Relaxed structures from a DFT study of P substituting for Sc at the Σ3 (112)[1-10] symmetric tilt grain boundary in L12 Al3Sc

They can include metastable forms and reference structures, such as a clean host or a free molecule. Learned potentials proposed many of the starting structures, and made any amorphous part.

A bicrystal and its third vector (Al180PSc59), relaxed in r2SCAN:
240
Lattice="11.5587 7.0782 0.0052 -11.5587 7.0782 0.0052 0 0.0188 25.5973" pbc="T T T"
Sc 0.001 2.246 0.123
Sc 0.001 9.324 0.121
Al -7.164 4.61 0.349
Al -4.393 4.611 0.351
Al 4.395 4.611 0.356
Al 7.165 4.61 0.354
Al -1.483 4.7 0.414
Al 1.484 4.7 0.419
Al -1.481 11.776 0.42
Al 1.482 11.776 0.415
Sc -2.956 2.211 0.853
Sc 2.957 2.211 0.858
Al -5.778 9.195 0.87
Al 5.78 9.195 0.865
Sc -2.955 9.289 0.861
Sc 2.956 9.289 0.856
Al -10.168 7.021 1.819
Al -1.387 7.024 1.821
Al 1.388 7.024 1.826
Al 10.169 7.021 1.824
Al -7.181 6.942 1.855
Al -4.375 6.944 1.855
Al 4.376 6.944 1.86
Al 7.182 6.942 1.86
Al -2.9 4.57 2.74
Al 2.901 4.57 2.745
Al -2.9 11.647 2.748
Al 2.901 11.647 2.743
Sc -5.778 4.561 2.77
Sc 0.001 4.612 2.777
Sc 5.78 4.561 2.775
Sc 0.001 11.69 2.775
Al -1.425 2.219 3.401
Al 1.426 2.219 3.407
Al -1.425 9.298 3.416
Al 1.426 9.298 3.41
Al -7.222 9.279 3.472
Al -4.334 9.279 3.472
Al 4.335 9.279 3.467
Al 7.223 9.279 3.467
Sc -8.672 6.963 4.344
Al -5.777 6.961 4.347
Sc -2.883 6.966 4.349
Sc 8.673 6.963 4.349
Al 0.001 14.057 4.348
Al 0.001 6.98 4.352
Sc 2.884 6.966 4.354
Al 5.778 6.961 4.353
Al -7.223 4.61 5.221
Al -4.332 4.611 5.221
Al -1.444 4.622 5.216
Al 1.445 4.622 5.221
Al 4.333 4.611 5.226
Al 7.224 4.61 5.226
Al -1.446 11.697 5.225
Al 1.448 11.697 5.219
Al -2.883 2.25 5.972
Sc 0.001 2.256 5.967
Al 2.885 2.25 5.977
Sc -5.78 9.315 5.998
Al -2.882 9.329 5.988
Sc 0.001 9.332 5.976
Al 2.883 9.329 5.983
Sc 5.781 9.315 5.993
Al -7.224 6.949 6.851
Al 7.225 6.949 6.856
Al -10.114 6.962 6.854
Al -4.325 6.953 6.854
Al -1.441 6.963 6.864
Al 1.442 6.963 6.869
Al 4.326 6.953 6.859
Al 10.116 6.961 6.86
Al -5.774 4.594 7.742
Al 5.775 4.594 7.747
Al 0.001 11.691 7.742
Sc -2.891 4.608 7.753
Al 0.001 4.614 7.752
Sc 2.892 4.608 7.759
Sc -2.895 11.682 7.768
Sc 2.896 11.682 7.763
Al -1.44 2.233 8.446
Al 1.441 2.233 8.452
Al -7.231 9.296 8.462
Al -4.333 9.297 8.468
Al -1.435 9.321 8.479
Al 1.436 9.32 8.474
Al 4.335 9.297 8.463
Al 7.233 9.296 8.456
Sc -5.762 6.951 9.341
Sc 5.763 6.951 9.346
Al -8.647 6.952 9.364
Al -2.884 6.953 9.388
Sc 0.001 6.987 9.393
Al 2.885 6.953 9.394
Al 8.648 6.952 9.369
Sc 0.001 14.049 9.39
Al -1.451 4.699 10.443
Al 1.452 4.699 10.449
Al -1.499 11.778 10.378
Al 1.5 11.778 10.373
Al -7.186 4.677 10.488
Al -4.325 4.665 10.467
Al 4.326 4.665 10.473
Al 7.187 4.677 10.494
Sc -2.873 2.271 10.816
Sc 2.874 2.27 10.822
Sc -2.898 9.376 10.842
Sc 2.899 9.376 10.836
Al 0.001 2.335 10.881
Al -5.797 9.34 10.885
Al 5.798 9.341 10.88
Al 0.001 9.421 10.944
Al -9.987 7.033 11.886
Al -7.192 7.015 11.902
Al -4.295 7.004 11.91
Al 4.296 7.005 11.916
Al 7.193 7.016 11.908
Al 9.989 7.033 11.891
Al -1.501 7.061 11.916
Al 1.502 7.061 11.921
Sc 0.001 11.945 12.928
Al -7.209 9.632 13.144
Al -4.408 9.555 13.146
Al 4.409 9.555 13.141
Al 7.21 9.632 13.138
Al -1.397 2.435 13.151
Al 1.398 2.435 13.156
Al -1.493 9.508 13.207
Al 1.494 9.508 13.202
Al -5.695 5.008 13.634
Al 5.696 5.008 13.639
Sc 2.997 11.983 13.647
Sc -2.727 4.903 13.672
Sc 2.728 4.903 13.677
Sc -2.995 11.983 13.652
P 0 4.726 14.028
Al -10.172 7.167 14.614
Al 10.173 7.167 14.609
Al -7.161 7.261 14.645
Al 7.162 7.261 14.64
Al -4.339 7.239 14.665
Al -1.39 7.224 14.661
Al 1.392 7.225 14.656
Al 4.34 7.239 14.659
Al -2.884 2.529 15.516
Al 2.885 2.528 15.521
Al -2.904 9.629 15.544
Al 2.906 9.629 15.539
Sc 0.001 2.507 15.589
Sc -5.788 9.635 15.568
Sc 0.001 9.586 15.574
Sc 5.789 9.635 15.563
Al -1.425 11.978 16.195
Al 1.426 11.978 16.19
Al -7.204 4.918 16.259
Al -4.315 4.908 16.259
Al -1.448 4.868 16.34
Al 1.449 4.869 16.344
Al 4.317 4.908 16.264
Al 7.206 4.918 16.264
Al 0.001 0.131 17.135
Sc -8.671 7.224 17.143
Al 5.776 7.233 17.148
Sc 8.672 7.224 17.138
Al -5.774 7.233 17.153
Sc -2.878 7.223 17.166
Al 0.001 7.215 17.161
Sc 2.88 7.223 17.161
Al -1.446 2.486 18.031
Al 1.447 2.486 18.036
Al -7.232 9.587 18.023
Al -4.337 9.585 18.026
Al -1.445 9.575 18.024
Al 1.447 9.575 18.019
Al 4.339 9.585 18.02
Al 7.233 9.587 18.018
Sc -5.779 4.88 18.789
Al -2.89 4.863 18.81
Sc 0.001 4.854 18.812
Al 2.892 4.863 18.815
Sc 5.78 4.88 18.794
Al -2.884 11.944 18.783
Sc 0.001 11.937 18.765
Al 2.885 11.944 18.777
Al -10.116 7.224 19.669
Al -7.231 7.242 19.657
Al -4.33 7.243 19.663
Al -1.44 7.232 19.68
Al 1.441 7.232 19.675
Al 4.331 7.243 19.658
Al 7.232 7.242 19.652
Al 10.117 7.224 19.664
Al 0.001 9.578 20.544
Al 5.779 9.603 20.548
Sc -2.893 2.505 20.563
Al 0.001 2.489 20.554
Sc 2.894 2.505 20.568
Al -5.778 9.603 20.553
Sc -2.893 9.586 20.562
Sc 2.894 9.586 20.557
Al -7.23 4.898 21.259
Al -4.335 4.894 21.267
Al -1.434 4.868 21.283
Al 1.435 4.868 21.288
Al 4.336 4.894 21.273
Al 7.231 4.898 21.264
Al -1.433 11.95 21.275
Al 1.434 11.95 21.27
Sc -5.78 7.246 22.137
Sc 5.782 7.246 22.132
Sc 0.001 0.132 22.203
Al -8.656 7.236 22.183
Al -2.904 7.238 22.186
Sc 0.001 7.211 22.203
Al 2.905 7.238 22.181
Al 8.657 7.236 22.178
Al -1.495 2.418 23.167
Al 1.496 2.418 23.172
Al -1.496 9.497 23.174
Al 1.497 9.497 23.169
Al -7.198 9.532 23.289
Al -4.359 9.531 23.285
Al 4.361 9.531 23.279
Al 7.199 9.532 23.284
Sc -2.884 4.839 23.643
Sc 2.885 4.839 23.648
Sc -2.882 11.916 23.649
Sc 2.884 11.916 23.643
Al 0.001 4.769 23.748
Al -5.78 4.872 23.681
Al 5.782 4.872 23.686
Al 0.001 11.843 23.737
Al -9.998 7.159 24.711
Al -7.207 7.204 24.713
Al -4.35 7.205 24.712
Al -1.56 7.161 24.712
Al 1.561 7.161 24.707
Al 4.352 7.205 24.706
Al 7.209 7.204 24.708
Al 10 7.159 24.706
